Relaxed structures from a DFT study of an adlayer of CO on Si-terminated NbSi2(10-12)

They can include metastable forms and reference structures, such as a clean host or a free molecule. Learned potentials proposed many of the starting structures, and made any amorphous part.

A slab (C12Nb27O12Si60), relaxed in rev-vdW-DF2 with the first 45 atoms held:
111
Lattice="14.3393 0 0 -4.658 10.7008 0 0 0 25" pbc="T T F"
Si 10.837 1.617 6
Si 6.56 2.243 6.037
Si -0.275 5.184 6
Si 9.787 5.81 6.037
Si 2.952 8.751 6
Si -1.325 9.377 6.037
Si 13.782 0.504 6.487
Si 2.67 4.071 6.487
Si 5.897 7.638 6.487
Nb 8.364 0.541 6.881
Si 4.105 1.081 6.863
Nb 11.592 4.108 6.881
Si 7.332 4.648 6.863
Nb 0.479 7.674 6.881
Si 10.559 8.215 6.863
Nb 0.284 2.986 7.313
Nb 3.511 6.553 7.313
Nb 6.738 10.12 7.313
Nb 1.702 0.082 7.744
Nb 4.929 3.648 7.744
Nb 8.156 7.215 7.744
Si 9.119 3.031 7.763
Si -1.993 6.598 7.763
Si 1.234 10.165 7.763
Si 12.238 1.901 8.138
Si 1.126 5.468 8.138
Si 4.353 9.035 8.138
Si 6.803 2.023 8.588
Si 2.526 2.649 8.626
Si 10.03 5.59 8.588
Si 5.753 6.216 8.626
Si -1.082 9.157 8.588
Si 8.981 9.783 8.626
Si 9.748 0.911 9.076
Si -1.364 4.478 9.076
Si 1.863 8.045 9.076
Nb 4.331 0.947 9.47
Si 0.071 1.487 9.451
Nb 7.558 4.514 9.47
Si 3.298 5.054 9.451
Nb 10.785 8.081 9.47
Si 6.525 8.621 9.451
Nb 10.589 3.393 9.901
Nb -0.523 6.96 9.901
Nb 2.704 10.526 9.901
Nb 11.99 0.467 10.306
Si 5.081 3.449 10.311
Nb 0.868 4.051 10.314
Si 8.31 7.027 10.322
Nb 4.107 7.616 10.302
Si -2.8 10.591 10.321
Si 8.219 2.282 10.72
Si 11.444 5.864 10.742
Si 0.355 9.424 10.73
Si 2.726 2.452 11.241
Si 12.826 3.002 11.169
Si 5.945 6.032 11.231
Si 1.724 6.601 11.173
Si 9.184 9.582 11.231
Si 4.943 10.151 11.158
Si 5.809 1.3 11.615
Si 9.081 4.867 11.61
Si -2.068 8.437 11.603
Nb 0.323 1.385 12.024
Nb 3.549 4.955 12.027
Nb 6.779 8.529 12.024
Si 10.443 1.818 12.141
Si 2.605 9.023 12.146
Si -0.616 5.458 12.181
Nb 3.367 0.25 12.529
Nb 6.56 3.829 12.505
Nb 9.826 7.359 12.526
Nb 8.005 0.827 12.947
Si 0.939 3.755 12.925
Nb 0.104 7.976 12.934
Si 11.995 0.188 12.974
Si 4.074 7.323 12.979
Si 7.477 6.269 13.137
Si -3.629 9.819 13.139
Si 4.255 2.688 13.163
Nb 11.189 4.291 13.245
Si 8.804 3.279 13.489
Si -2.18 6.855 13.513
Si 1.041 10.388 13.508
Si 1.983 6.415 13.741
C 5.459 8.143 13.847
C 13.367 1.014 13.87
Si -1.076 2.88 13.854
C 2.26 4.57 13.883
Si 5.231 10.016 13.909
O 0.272 0.433 14.14
O 3.516 4.043 14.149
O 6.699 7.578 14.136
C 6.221 4.27 14.536
C 9.433 7.873 14.525
C 3.018 0.607 14.578
C 10.951 2.914 14.763
C 7.761 1.245 15.007
C 0.009 8.331 15.021
C 11.022 5.337 15.059
C -0.468 3.558 15.577
O 9.23 8.161 15.632
O 2.853 0.808 15.709
O 10.812 2.218 15.695
O 6.07 4.506 15.663
C 5.883 10.134 15.72
O 7.622 1.458 16.139
O 10.917 5.711 16.159
O -0.056 8.505 16.164
O -0.114 4.304 16.374
O 6.247 10.063 16.8

A slab (C12Nb27O12Si60), relaxed in rev-vdW-DF2 with the first 45 atoms held:
111
Lattice="14.3393 0 0 -4.658 10.7008 0 0 0 25" pbc="T T F"
Si 10.837 1.617 6
Si 6.56 2.243 6.037
Si -0.275 5.184 6
Si 9.787 5.81 6.037
Si 2.952 8.751 6
Si -1.325 9.377 6.037
Si 13.782 0.504 6.487
Si 2.67 4.071 6.487
Si 5.897 7.638 6.487
Nb 8.364 0.541 6.881
Si 4.105 1.081 6.863
Nb 11.592 4.108 6.881
Si 7.332 4.648 6.863
Nb 0.479 7.674 6.881
Si 10.559 8.215 6.863
Nb 0.284 2.986 7.313
Nb 3.511 6.553 7.313
Nb 6.738 10.12 7.313
Nb 1.702 0.082 7.744
Nb 4.929 3.648 7.744
Nb 8.156 7.215 7.744
Si 9.119 3.031 7.763
Si -1.993 6.598 7.763
Si 1.234 10.165 7.763
Si 12.238 1.901 8.138
Si 1.126 5.468 8.138
Si 4.353 9.035 8.138
Si 6.803 2.023 8.588
Si 2.526 2.649 8.626
Si 10.03 5.59 8.588
Si 5.753 6.216 8.626
Si -1.082 9.157 8.588
Si 8.981 9.783 8.626
Si 9.748 0.911 9.076
Si -1.364 4.478 9.076
Si 1.863 8.045 9.076
Nb 4.331 0.947 9.47
Si 0.071 1.487 9.451
Nb 7.558 4.514 9.47
Si 3.298 5.054 9.451
Nb 10.785 8.081 9.47
Si 6.525 8.621 9.451
Nb 10.589 3.393 9.901
Nb -0.523 6.96 9.901
Nb 2.704 10.526 9.901
Nb 11.989 0.47 10.299
Si 5.085 3.454 10.317
Nb 0.881 4.038 10.305
Si 8.308 7.027 10.328
Nb 4.108 7.613 10.3
Si -2.801 10.588 10.325
Si 8.227 2.286 10.734
Si 11.477 5.84 10.717
Si 0.354 9.421 10.717
Si 2.721 2.448 11.245
Si 12.83 3.016 11.159
Si 5.938 6.024 11.247
Si 1.725 6.597 11.167
Si 9.172 9.584 11.241
Si 4.948 10.162 11.163
Si 5.814 1.316 11.602
Si 9.046 4.889 11.599
Si -2.07 8.44 11.621
Nb 0.318 1.381 12.023
Nb 3.543 4.948 12.027
Nb 6.768 8.519 12.028
Si 10.5 1.845 12.172
Si -0.64 5.463 12.191
Si 2.61 9.009 12.15
Nb 3.365 0.249 12.524
Nb 6.581 3.822 12.519
Nb 9.812 7.381 12.536
Nb 11.228 4.383 12.933
Nb 0.106 7.985 12.918
Si 11.994 0.165 12.966
Nb 7.993 0.813 12.952
Si 0.866 3.743 12.956
Si 4.084 7.305 12.978
Si -3.639 9.831 13.148
Si 4.251 2.686 13.157
Si 7.476 6.265 13.152
Si 8.904 3.231 13.424
Si 1.036 10.395 13.475
Si -2.232 6.782 13.622
Si 1.973 6.4 13.717
C 13.349 1.002 13.868
Si -1.238 2.856 13.869
C 2.233 4.552 13.864
C 5.45 8.137 13.87
Si 5.208 9.992 13.885
O 0.265 0.456 14.147
O 3.488 4.024 14.142
O 6.696 7.58 14.145
C 9.392 7.841 14.537
C 3.02 0.608 14.572
C 6.234 4.232 14.556
C 7.736 1.272 15.002
C 10.765 4.461 14.99
C 0.23 8.449 14.968
C -0.582 3.527 15.544
C -2.204 6.968 15.458
C 5.907 10.666 15.54
O 2.859 0.8 15.706
O 6.074 4.455 15.684
O 9.185 8.105 15.652
O 7.606 1.508 16.13
O 10.519 4.481 16.127
O 0.314 8.682 16.106
O 10.934 0.68 16.361
O -0.225 4.229 16.381
O -2.193 7.123 16.597

A slab (C12Nb27O12Si60), relaxed in rev-vdW-DF2 with the first 45 atoms held:
111
Lattice="14.3393 0 0 -4.658 10.7008 0 0 0 25" pbc="T T F"
Si 10.837 1.617 6
Si 6.56 2.243 6.037
Si -0.275 5.184 6
Si 9.787 5.81 6.037
Si 2.952 8.751 6
Si -1.325 9.377 6.037
Si 13.782 0.504 6.487
Si 2.67 4.071 6.487
Si 5.897 7.638 6.487
Nb 8.364 0.541 6.881
Si 4.105 1.081 6.863
Nb 11.592 4.108 6.881
Si 7.332 4.648 6.863
Nb 0.479 7.674 6.881
Si 10.559 8.215 6.863
Nb 0.284 2.986 7.313
Nb 3.511 6.553 7.313
Nb 6.738 10.12 7.313
Nb 1.702 0.082 7.744
Nb 4.929 3.648 7.744
Nb 8.156 7.215 7.744
Si 9.119 3.031 7.763
Si -1.993 6.598 7.763
Si 1.234 10.165 7.763
Si 12.238 1.901 8.138
Si 1.126 5.468 8.138
Si 4.353 9.035 8.138
Si 6.803 2.023 8.588
Si 2.526 2.649 8.626
Si 10.03 5.59 8.588
Si 5.753 6.216 8.626
Si -1.082 9.157 8.588
Si 8.981 9.783 8.626
Si 9.748 0.911 9.076
Si -1.364 4.478 9.076
Si 1.863 8.045 9.076
Nb 4.331 0.947 9.47
Si 0.071 1.487 9.451
Nb 7.558 4.514 9.47
Si 3.298 5.054 9.451
Nb 10.785 8.081 9.47
Si 6.525 8.621 9.451
Nb 10.589 3.393 9.901
Nb -0.523 6.96 9.901
Nb 2.704 10.526 9.901
Nb 11.991 0.468 10.297
Si 5.088 3.455 10.321
Nb 0.88 4.042 10.303
Si 8.31 7.021 10.325
Nb 4.107 7.611 10.3
Si -2.808 10.595 10.323
Si 8.248 2.273 10.715
Si 11.467 5.854 10.726
Si 0.346 9.416 10.726
Si 2.717 2.451 11.243
Si 12.834 3.027 11.158
Si 5.936 6.018 11.246
Si 1.723 6.595 11.174
Si 9.174 9.585 11.24
Si 4.946 10.153 11.157
Si 5.813 1.317 11.597
Si 9.055 4.878 11.624
Si -2.073 8.455 11.595
Nb 0.311 1.379 12.029
Nb 3.542 4.948 12.03
Nb 6.767 8.519 12.022
Si 2.619 8.993 12.148
Si 10.474 1.89 12.177
Si -0.622 5.434 12.186
Nb 3.35 0.259 12.527
Nb 6.59 3.81 12.527
Nb 9.812 7.383 12.524
Si 11.968 0.175 12.95
Nb 7.992 0.815 12.929
Nb 11.247 4.41 12.933
Nb 0.089 7.956 12.946
Si 0.883 3.731 12.951
Si 4.085 7.299 12.991
Si 4.264 2.69 13.147
Si 7.465 6.27 13.146
Si -3.64 9.818 13.161
Si 1.012 10.36 13.425
Si -2.203 6.851 13.479
Si 8.891 3.208 13.607
Si 1.963 6.389 13.741
C 13.332 0.991 13.855
Si -1.24 2.848 13.864
C 2.239 4.542 13.871
C 5.453 8.142 13.871
Si 5.206 9.996 13.87
O 0.243 0.441 14.145
O 3.494 4.014 14.139
O 6.703 7.59 14.151
C 6.185 4.253 14.536
C 2.982 0.676 14.56
C 9.46 7.786 14.559
C 7.504 0.901 14.979
C 11.234 4.96 14.961
C -0.065 8.342 15.028
C 8.909 3.365 15.444
C 10.534 0.01 15.515
C -0.522 3.419 15.55
O 2.809 0.909 15.684
O 5.989 4.501 15.656
O 9.291 8.003 15.688
O 7.245 0.924 16.113
O 11.254 5.242 16.093
O -0.155 8.54 16.165
O 10.924 0.748 16.308
O -0.142 4.027 16.445
O 8.912 3.487 16.587

A slab (C15Nb27O15Si60), relaxed in rev-vdW-DF2 with the first 45 atoms held:
117
Lattice="14.3393 0 0 -4.658 10.7008 0 0 0 25" pbc="T T F"
Si 10.837 1.617 6
Si 6.56 2.243 6.037
Si -0.275 5.184 6
Si 9.787 5.81 6.037
Si 2.952 8.751 6
Si -1.325 9.377 6.037
Si 13.782 0.504 6.487
Si 2.67 4.071 6.487
Si 5.897 7.638 6.487
Nb 8.364 0.541 6.881
Si 4.105 1.081 6.863
Nb 11.592 4.108 6.881
Si 7.332 4.648 6.863
Nb 0.479 7.674 6.881
Si 10.559 8.215 6.863
Nb 0.284 2.986 7.313
Nb 3.511 6.553 7.313
Nb 6.738 10.12 7.313
Nb 1.702 0.082 7.744
Nb 4.929 3.648 7.744
Nb 8.156 7.215 7.744
Si 9.119 3.031 7.763
Si -1.993 6.598 7.763
Si 1.234 10.165 7.763
Si 12.238 1.901 8.138
Si 1.126 5.468 8.138
Si 4.353 9.035 8.138
Si 6.803 2.023 8.588
Si 2.526 2.649 8.626
Si 10.03 5.59 8.588
Si 5.753 6.216 8.626
Si -1.082 9.157 8.588
Si 8.981 9.783 8.626
Si 9.748 0.911 9.076
Si -1.364 4.478 9.076
Si 1.863 8.045 9.076
Nb 4.331 0.947 9.47
Si 0.071 1.487 9.451
Nb 7.558 4.514 9.47
Si 3.298 5.054 9.451
Nb 10.785 8.081 9.47
Si 6.525 8.621 9.451
Nb 10.589 3.393 9.901
Nb -0.523 6.96 9.901
Nb 2.704 10.526 9.901
Nb 11.997 0.466 10.301
Si 5.078 3.437 10.281
Nb 0.868 4.048 10.303
Si 8.29 7.01 10.321
Nb 4.113 7.607 10.299
Si -2.806 10.583 10.329
Si 8.215 2.289 10.729
Si 11.438 5.852 10.722
Si 0.369 9.412 10.684
Si 2.719 2.446 11.187
Si 12.832 3.005 11.186
Si 5.99 6.02 11.246
Si 1.714 6.585 11.15
Si 4.96 10.153 11.161
Si 9.221 9.591 11.252
Si 5.818 1.291 11.626
Si 9.033 4.867 11.635
Si -2.091 8.451 11.597
Nb 0.345 1.355 12.033
Nb 3.557 4.956 11.998
Si 10.447 1.854 12.14
Nb 6.785 8.491 12.051
Si 2.593 9.046 12.149
Si -0.669 5.483 12.191
Nb 6.526 3.77 12.423
Nb 3.396 0.277 12.509
Nb 9.774 7.349 12.457
Si 12.012 0.188 12.929
Si 0.916 3.772 12.896
Si 4.085 7.322 12.943
Nb 0.113 7.965 12.926
Nb 8.036 0.871 12.958
Si 4.222 2.702 13.081
Nb 11.269 4.351 13.199
Si -3.515 9.751 13.328
Si 7.522 6.129 13.364
Si 8.784 3.396 13.613
Si -2.256 7.044 13.616
Si 1.025 10.344 13.635
Si 2.03 6.424 13.673
Si -1.063 2.848 13.85
C 2.249 4.578 13.843
C 5.457 8.107 13.842
C 13.382 0.977 13.855
Si 5.254 9.986 13.869
O 3.499 4.036 14.111
O 0.26 0.375 14.185
O 6.663 7.507 14.183
C 9.253 7.863 14.426
C 2.96 0.887 14.465
C 6.093 3.668 14.483
C 10.969 3.032 14.764
C 8.403 4.999 14.842
C -2.57 8.699 14.815
C 7.962 1.233 15.031
C 11.429 5.426 15.026
C 0.133 7.626 15.002
O 9.005 8.123 15.531
C 0.839 10.372 15.472
O 2.729 1.212 15.56
C -0.404 3.403 15.599
O 5.878 3.598 15.625
O 10.82 2.378 15.724
C 5.957 10.152 15.66
O 8.399 5.145 16.019
O -2.505 8.884 15.982
O 0.095 7.408 16.143
O 7.925 1.384 16.182
O 11.42 5.728 16.16
O 0.03 4.015 16.462
O 0.647 10.404 16.604
O 6.334 10.151 16.736

A slab (C15Nb27O15Si60), relaxed in rev-vdW-DF2 with the first 45 atoms held:
117
Lattice="14.3393 0 0 -4.658 10.7008 0 0 0 25" pbc="T T F"
Si 10.837 1.617 6
Si 6.56 2.243 6.037
Si -0.275 5.184 6
Si 9.787 5.81 6.037
Si 2.952 8.751 6
Si -1.325 9.377 6.037
Si 13.782 0.504 6.487
Si 2.67 4.071 6.487
Si 5.897 7.638 6.487
Nb 8.364 0.541 6.881
Si 4.105 1.081 6.863
Nb 11.592 4.108 6.881
Si 7.332 4.648 6.863
Nb 0.479 7.674 6.881
Si 10.559 8.215 6.863
Nb 0.284 2.986 7.313
Nb 3.511 6.553 7.313
Nb 6.738 10.12 7.313
Nb 1.702 0.082 7.744
Nb 4.929 3.648 7.744
Nb 8.156 7.215 7.744
Si 9.119 3.031 7.763
Si -1.993 6.598 7.763
Si 1.234 10.165 7.763
Si 12.238 1.901 8.138
Si 1.126 5.468 8.138
Si 4.353 9.035 8.138
Si 6.803 2.023 8.588
Si 2.526 2.649 8.626
Si 10.03 5.59 8.588
Si 5.753 6.216 8.626
Si -1.082 9.157 8.588
Si 8.981 9.783 8.626
Si 9.748 0.911 9.076
Si -1.364 4.478 9.076
Si 1.863 8.045 9.076
Nb 4.331 0.947 9.47
Si 0.071 1.487 9.451
Nb 7.558 4.514 9.47
Si 3.298 5.054 9.451
Nb 10.785 8.081 9.47
Si 6.525 8.621 9.451
Nb 10.589 3.393 9.901
Nb -0.523 6.96 9.901
Nb 2.704 10.526 9.901
Nb 12.005 0.468 10.278
Si 5.094 3.424 10.288
Nb 0.869 4.042 10.307
Si 8.305 7.016 10.334
Si -2.808 10.566 10.338
Nb 4.134 7.641 10.41
Si 8.206 2.28 10.699
Si 0.327 9.421 10.689
Si 11.418 5.853 10.752
Si 4.958 10.212 11.126
Si 2.721 2.441 11.179
Si 12.828 2.998 11.188
Si 5.982 5.984 11.239
Si 1.734 6.577 11.183
Si 9.241 9.546 11.248
Si 5.788 1.272 11.617
Si -2.096 8.435 11.63
Si 9.014 4.867 11.688
Nb 0.325 1.335 12.027
Nb 3.577 4.948 12.007
Si 2.453 9.028 12.024
Si 10.426 1.804 12.12
Nb 6.791 8.524 12.117
Si -0.657 5.468 12.196
Nb 6.557 3.716 12.443
Nb 3.364 0.27 12.525
Nb 9.772 7.289 12.499
Si 12.08 0.217 12.829
Nb 7.97 0.823 12.919
Si 0.944 3.77 12.897
Nb 0.162 7.94 12.948
Si 4.219 2.676 13.078
Nb 11.263 4.285 13.21
Si 7.394 6.197 13.234
Si 4.564 9.294 13.334
Si 4.558 6.977 13.35
Si -3.559 9.692 13.376
Si 8.809 3.219 13.598
Si -2.229 7.003 13.633
Si 2.168 6.448 13.686
Si 0.972 10.354 13.669
Si -1.022 2.846 13.845
C 13.39 0.972 13.858
C 2.276 4.578 13.852
O 3.517 4 14.108
O 0.223 0.326 14.223
C 7.065 8.952 14.15
C 2.921 0.84 14.492
C 6.109 3.33 14.451
C 6.027 6.307 14.627
C 9.331 7.232 14.559
C 11.09 2.86 14.705
C -2.648 8.625 14.851
C 8.209 0.798 15.021
C 0.123 7.591 15.027
C 11.438 5.27 15.073
C 8.63 3.927 15.334
O 7.143 9.154 15.301
C 0.843 10.376 15.517
O 2.699 1.159 15.589
O 10.969 2.167 15.642
O 5.887 3.094 15.576
C -0.366 3.361 15.62
O 9.144 7.219 15.706
O 5.932 6.196 15.81
O -2.635 8.786 16.024
O 8.3 0.751 16.175
O 11.491 5.552 16.207
O 0.074 7.366 16.164
O 8.595 4.324 16.408
O 0.126 3.941 16.471
O 0.706 10.415 16.655

A slab (C15Nb27O15Si60), relaxed in rev-vdW-DF2 with the first 45 atoms held:
117
Lattice="14.3393 0 0 -4.658 10.7008 0 0 0 25" pbc="T T F"
Si 10.837 1.617 6
Si 6.56 2.243 6.037
Si -0.275 5.184 6
Si 9.787 5.81 6.037
Si 2.952 8.751 6
Si -1.325 9.377 6.037
Si 13.782 0.504 6.487
Si 2.67 4.071 6.487
Si 5.897 7.638 6.487
Nb 8.364 0.541 6.881
Si 4.105 1.081 6.863
Nb 11.592 4.108 6.881
Si 7.332 4.648 6.863
Nb 0.479 7.674 6.881
Si 10.559 8.215 6.863
Nb 0.284 2.986 7.313
Nb 3.511 6.553 7.313
Nb 6.738 10.12 7.313
Nb 1.702 0.082 7.744
Nb 4.929 3.648 7.744
Nb 8.156 7.215 7.744
Si 9.119 3.031 7.763
Si -1.993 6.598 7.763
Si 1.234 10.165 7.763
Si 12.238 1.901 8.138
Si 1.126 5.468 8.138
Si 4.353 9.035 8.138
Si 6.803 2.023 8.588
Si 2.526 2.649 8.626
Si 10.03 5.59 8.588
Si 5.753 6.216 8.626
Si -1.082 9.157 8.588
Si 8.981 9.783 8.626
Si 9.748 0.911 9.076
Si -1.364 4.478 9.076
Si 1.863 8.045 9.076
Nb 4.331 0.947 9.47
Si 0.071 1.487 9.451
Nb 7.558 4.514 9.47
Si 3.298 5.054 9.451
Nb 10.785 8.081 9.47
Si 6.525 8.621 9.451
Nb 10.589 3.393 9.901
Nb -0.523 6.96 9.901
Nb 2.704 10.526 9.901
Nb 11.998 0.475 10.298
Si 5.077 3.438 10.281
Nb 0.867 4.052 10.304
Si 8.294 7.022 10.318
Nb 4.116 7.603 10.298
Si -2.799 10.59 10.33
Si 8.212 2.29 10.736
Si 11.437 5.851 10.72
Si 0.367 9.413 10.693
Si 2.722 2.451 11.191
Si 12.829 3.014 11.189
Si 1.713 6.589 11.154
Si 9.238 9.606 11.228
Si 4.947 10.152 11.198
Si 5.999 6.024 11.261
Si 5.831 1.288 11.639
Si 9.022 4.897 11.637
Si -2.098 8.456 11.603
Nb 0.343 1.367 12.026
Nb 3.557 4.963 11.997
Nb 6.803 8.509 11.983
Si 10.442 1.856 12.131
Si 2.592 9.056 12.145
Si -0.672 5.491 12.196
Nb 6.531 3.759 12.417
Nb 3.395 0.277 12.511
Nb 9.712 7.376 12.487
Si 12.02 0.203 12.911
Si 0.923 3.778 12.895
Si 4.096 7.355 12.937
Nb 0.109 7.965 12.932
Nb 8.057 0.856 12.98
Si 4.228 2.705 13.085
Nb 11.267 4.362 13.196
Si -3.508 9.765 13.35
Si 7.401 6.178 13.468
Si 8.787 3.399 13.586
Si -2.287 7.052 13.617
Si 1.023 10.343 13.639
Si 2.036 6.426 13.676
Si -1.061 2.865 13.844
C 2.257 4.58 13.843
C 5.581 7.951 13.829
C 13.381 0.996 13.851
Si 5.34 9.845 13.878
O 3.508 4.039 14.113
O 0.262 0.402 14.179
C 9.018 8.101 14.331
C 2.969 0.859 14.477
C 6.111 3.728 14.48
O 6.357 7.037 14.576
C 10.99 3.024 14.752
C 8.484 5.012 14.832
C -2.686 8.649 14.837
C 11.463 5.424 15.025
C 0.099 7.683 15.021
C 8.017 1.234 15.056
O 8.678 8.479 15.381
C 0.874 10.417 15.477
O 2.74 1.175 15.575
C -0.409 3.434 15.596
O 5.913 3.691 15.626
O 10.843 2.366 15.709
C 6.002 10.042 15.679
O 8.502 5.168 16.004
O -2.699 8.783 16.014
O 7.991 1.398 16.205
O 11.482 5.712 16.163
O 0.053 7.493 16.166
O 0.035 4.064 16.441
O 0.725 10.486 16.614
O 6.151 10.091 16.808

A slab (C15Nb27O15Si60), relaxed in rev-vdW-DF2 with the first 45 atoms held:
117
Lattice="14.3393 0 0 -4.658 10.7008 0 0 0 25" pbc="T T F"
Si 10.837 1.617 6
Si 6.56 2.243 6.037
Si -0.275 5.184 6
Si 9.787 5.81 6.037
Si 2.952 8.751 6
Si -1.325 9.377 6.037
Si 13.782 0.504 6.487
Si 2.67 4.071 6.487
Si 5.897 7.638 6.487
Nb 8.364 0.541 6.881
Si 4.105 1.081 6.863
Nb 11.592 4.108 6.881
Si 7.332 4.648 6.863
Nb 0.479 7.674 6.881
Si 10.559 8.215 6.863
Nb 0.284 2.986 7.313
Nb 3.511 6.553 7.313
Nb 6.738 10.12 7.313
Nb 1.702 0.082 7.744
Nb 4.929 3.648 7.744
Nb 8.156 7.215 7.744
Si 9.119 3.031 7.763
Si -1.993 6.598 7.763
Si 1.234 10.165 7.763
Si 12.238 1.901 8.138
Si 1.126 5.468 8.138
Si 4.353 9.035 8.138
Si 6.803 2.023 8.588
Si 2.526 2.649 8.626
Si 10.03 5.59 8.588
Si 5.753 6.216 8.626
Si -1.082 9.157 8.588
Si 8.981 9.783 8.626
Si 9.748 0.911 9.076
Si -1.364 4.478 9.076
Si 1.863 8.045 9.076
Nb 4.331 0.947 9.47
Si 0.071 1.487 9.451
Nb 7.558 4.514 9.47
Si 3.298 5.054 9.451
Nb 10.785 8.081 9.47
Si 6.525 8.621 9.451
Nb 10.589 3.393 9.901
Nb -0.523 6.96 9.901
Nb 2.704 10.526 9.901
Nb 12.005 0.485 10.309
Si 5.085 3.43 10.295
Nb 0.877 4.046 10.308
Si 8.308 7.013 10.329
Si -2.813 10.585 10.345
Nb 4.121 7.624 10.362
Si 8.213 2.272 10.698
Si 11.422 5.846 10.743
Si 0.359 9.417 10.7
Si 4.954 10.182 11.11
Si 2.713 2.457 11.221
Si 12.833 3.036 11.179
Si 5.982 5.997 11.21
Si 1.729 6.573 11.17
Si 9.25 9.563 11.228
Si 5.781 1.278 11.614
Si -2.101 8.458 11.622
Si 9.005 4.846 11.695
Nb 3.578 4.951 12.018
Nb 0.294 1.351 12.052
Si 10.407 1.921 12.146
Nb 6.815 8.547 12.114
Si 2.53 9.021 12.079
Si -0.663 5.478 12.17
Nb 3.35 0.27 12.533
Nb 6.555 3.742 12.46
Nb 9.745 7.285 12.499
Si 11.893 0.231 12.938
Nb 7.969 0.819 12.889
Si 0.89 3.78 12.944
Nb 0.145 7.953 12.929
Nb 11.294 4.441 13.047
Si 4.235 2.679 13.122
Si 4.409 7.314 13.11
Si 7.273 6.195 13.245
Si -3.604 9.703 13.389
Si 8.821 3.201 13.541
Si -2.24 7.076 13.631
Si 4.917 9.646 13.623
Si 0.991 10.345 13.633
Si 2.157 6.477 13.668
C 13.308 0.966 13.84
C 2.27 4.599 13.849
Si -1.19 2.848 13.863
C 7.615 8.727 14.048
O 3.514 4.023 14.122
O 0.155 0.35 14.209
C 2.886 0.824 14.501
C 6.264 3.668 14.545
C 5.802 6.523 14.484
C 9.476 6.763 14.535
C 10.071 3.661 14.898
C 12.007 5.097 14.895
C -2.784 8.604 14.866
C 7.999 1.166 14.962
C 0.13 7.676 15.02
O 7.816 8.904 15.193
C 5.109 9.509 15.513
C 0.846 10.428 15.476
O 2.654 1.127 15.6
C -0.482 2.912 15.702
O 6.127 3.624 15.697
O 9.353 6.533 15.668
O 5.612 6.593 15.659
O -1.976 5.268 15.998
O -2.855 8.73 16.046
O 8.026 1.314 16.114
O 10.19 3.399 16.054
O 0.104 7.509 16.167
O 5.027 9.619 16.648
O 0.683 10.507 16.61
O 0.04 2.733 16.696

A slab (C18Nb27O18Si60), relaxed in rev-vdW-DF2 with the first 45 atoms held:
123
Lattice="14.3393 0 0 -4.658 10.7008 0 0 0 25" pbc="T T F"
Si 10.837 1.617 6
Si 6.56 2.243 6.037
Si -0.275 5.184 6
Si 9.787 5.81 6.037
Si 2.952 8.751 6
Si -1.325 9.377 6.037
Si 13.782 0.504 6.487
Si 2.67 4.071 6.487
Si 5.897 7.638 6.487
Nb 8.364 0.541 6.881
Si 4.105 1.081 6.863
Nb 11.592 4.108 6.881
Si 7.332 4.648 6.863
Nb 0.479 7.674 6.881
Si 10.559 8.215 6.863
Nb 0.284 2.986 7.313
Nb 3.511 6.553 7.313
Nb 6.738 10.12 7.313
Nb 1.702 0.082 7.744
Nb 4.929 3.648 7.744
Nb 8.156 7.215 7.744
Si 9.119 3.031 7.763
Si -1.993 6.598 7.763
Si 1.234 10.165 7.763
Si 12.238 1.901 8.138
Si 1.126 5.468 8.138
Si 4.353 9.035 8.138
Si 6.803 2.023 8.588
Si 2.526 2.649 8.626
Si 10.03 5.59 8.588
Si 5.753 6.216 8.626
Si -1.082 9.157 8.588
Si 8.981 9.783 8.626
Si 9.748 0.911 9.076
Si -1.364 4.478 9.076
Si 1.863 8.045 9.076
Nb 4.331 0.947 9.47
Si 0.071 1.487 9.451
Nb 7.558 4.514 9.47
Si 3.298 5.054 9.451
Nb 10.785 8.081 9.47
Si 6.525 8.621 9.451
Nb 10.589 3.393 9.901
Nb -0.523 6.96 9.901
Nb 2.704 10.526 9.901
Si 5.103 3.449 10.339
Nb 0.899 4.053 10.334
Si 8.313 7.015 10.324
Nb 4.12 7.618 10.323
Si -2.798 10.569 10.344
Nb 12.007 0.469 10.35
Si 8.218 2.288 10.707
Si 11.456 5.846 10.707
Si 0.31 9.422 10.712
Si 2.73 2.36 11.139
Si 12.849 3.047 11.137
Si 5.947 5.938 11.143
Si 1.719 6.624 11.179
Si 9.199 9.524 11.217
Si 4.955 10.141 11.153
Si 9.05 4.887 11.555
Si 5.759 1.309 11.687
Si -2.138 8.446 11.658
Nb 0.318 1.422 12.144
Si 10.498 1.764 12.076
Si -0.702 5.394 12.09
Si 2.514 9.003 12.064
Nb 6.699 8.444 12.198
Nb 3.527 4.996 12.251
Nb 3.337 0.176 12.549
Nb 9.819 7.288 12.515
Nb 6.588 3.778 12.563
Nb 8.037 0.831 12.893
Si 1.233 3.796 12.888
Nb 11.191 4.331 12.9
Si 4.332 7.481 12.893
Nb 0.096 7.965 12.909
Si 7.514 6.123 13.027
Si 12.395 0.065 13.057
Si 4.186 2.649 13.196
Si -3.777 9.766 13.224
Si 8.94 3.182 13.298
Si 12.664 2.361 13.627
Si -2.201 6.716 13.586
Si 1.031 10.324 13.572
Si 5.298 10.059 13.785
Si 1.789 6.271 13.881
C 0.962 1.731 14.113
C 4.31 5.282 14.161
C 6.615 7.79 14.186
C 3.985 8.729 14.434
C 0.649 4.808 14.468
C 9.109 10.027 14.49
C 9.449 7.175 14.579
C -1.699 10.503 14.58
C 6.8 3.932 14.652
C 8.211 1.282 14.932
C 10.681 4.215 14.94
C 4.06 2.533 15.04
C 0.053 8.098 14.99
O 1.148 1.858 15.268
O 4.57 5.433 15.299
O 6.526 7.594 15.35
O -0.053 4.541 15.416
C -2.23 6.551 15.442
O 3.314 8.649 15.441
C 1.141 10.636 15.395
C 12.755 2.193 15.537
C 5.861 10.364 15.599
O 9.269 7.102 15.724
O 8.923 10.087 15.667
O -1.859 10.317 15.718
O 6.936 4.043 15.801
C 2.313 6.517 15.755
O 8.326 1.522 16.067
O 10.403 4.108 16.065
O 3.958 2.432 16.181
O 0.009 8.128 16.154
O 5.865 0.153 16.52
O -2.299 6.482 16.582
O 12.587 2.242 16.665
O 6.006 10.508 16.721
O 2.199 6.381 16.881
